Relaxed surfaces of GaSe2 (P21/c)

Miller indices refer to the conventional cell with roughly a = 7.6 Å, b = 5.7 Å, c = 16.0 Å, beta = 90.5°. A slab's termination, or an adsorbate's site, needn't be the most stable one. Unless it was free, the lattice is the bulk crystal's, which may come from another functional.

A (001) slab (8 Ga and 16 Se atoms), relaxed in r2SCAN+rVV10:
24
Lattice="5.6232 0 0 0 7.3151 0 0 0 27.8704" pbc="T T F"
Se 1.481 7.224 6.885
Se 1.426 2.297 6.984
Se 4.44 4.647 8.685
Ga 0.211 6.649 8.789
Se 4.208 1.095 8.945
Ga 0.341 2.75 9.04
Ga 3.159 4.784 10.811
Se 1.403 6.439 10.887
Ga 3.017 0.892 11.042
Se 1.623 2.89 11.168
Se 4.35 0.329 12.904
Se 4.231 5.256 12.881
Se 1.392 2.06 14.99
Se 1.274 6.986 14.966
Se 4.001 4.425 16.702
Ga 2.607 6.423 16.828
Se 4.22 0.876 16.983
Ga 2.464 2.531 17.059
Ga 5.282 4.565 18.83
Se 1.415 6.22 18.925
Ga 5.412 0.666 19.081
Se 1.183 2.668 19.186
Se 4.197 5.018 20.886
Se 4.143 0.091 20.985
